Relaxed structures: CuZn2AlSe4

In CuZn2AlSe4, every Zn atom was replaced by Cd or Hg. Each began in the structure of CuZn2AlSe4, and the atoms and the lattice relaxed within its symmetry.

CuZn2AlSe4 (I-42m), relaxed in r2SCAN:
{"group": "I-42m", "cell": {"a": 5.63, "c": 11.19}, "sites": [["Al", "2b", 0, 0, 0.5], ["Cu", "2a", 0, 0, 0], ["Se", "8i", 0.2486, 0.2486, 0.6218], ["Zn", "4d", 0, 0.5, 0.25]]}

CuZn2AlSe4 (I-42m), relaxed in PBEsol:
{"group": "I-42m", "cell": {"a": 5.594, "c": 11.152}, "sites": [["Al", "2b", 0, 0, 0.5], ["Cu", "2a", 0, 0, 0], ["Se", "8i", 0.2488, 0.2488, 0.1219], ["Zn", "4d", 0, 0.5, 0.25]]}

CuCd2AlSe4 (I-42m), relaxed in PBEsol:
{"group": "I-42m", "cell": {"a": 5.784, "c": 11.716}, "sites": [["Al", "2b", 0, 0, 0.5], ["Cd", "4d", 0, 0.5, 0.25], ["Cu", "2a", 0, 0, 0], ["Se", "8i", 0.2499, 0.2499, 0.1099]]}

CuHg2AlSe4 (I-42m), relaxed in r2SCAN:
{"group": "I-42m", "cell": {"a": 5.828, "c": 11.924}, "sites": [["Al", "2b", 0, 0, 0.5], ["Cu", "2a", 0, 0, 0], ["Hg", "4d", 0, 0.5, 0.25], ["Se", "8i", 0.2487, 0.2487, 0.6076]]}

CuHg2AlSe4 (I-42m), relaxed in PBEsol:
{"group": "I-42m", "cell": {"a": 5.788, "c": 11.844}, "sites": [["Al", "2b", 0, 0, 0.5], ["Cu", "2a", 0, 0, 0], ["Hg", "4d", 0, 0.5, 0.25], ["Se", "8i", 0.2485, 0.2485, 0.108]]}

CuCd2AlSe4 (I-42m), held on the lattice of CuZn2AlSe4, relaxed in r2SCAN:
{"group": "I-42m", "cell": {"a": 5.631, "c": 11.19}, "sites": [["Al", "2b", 0, 0, 0.5], ["Cd", "4d", 0, 0.5, 0.25], ["Cu", "2a", 0, 0, 0], ["Se", "8i", 0.2493, 0.2493, 0.6093]]}

CuCd2AlSe4 (I-42m), held on the lattice of CuZn2AlSe4, relaxed in PBEsol:
{"group": "I-42m", "cell": {"a": 5.594, "c": 11.151}, "sites": [["Al", "2b", 0, 0, 0.5], ["Cd", "4d", 0, 0.5, 0.25], ["Cu", "2a", 0, 0, 0], ["Se", "8i", 0.2486, 0.2486, 0.1096]]}
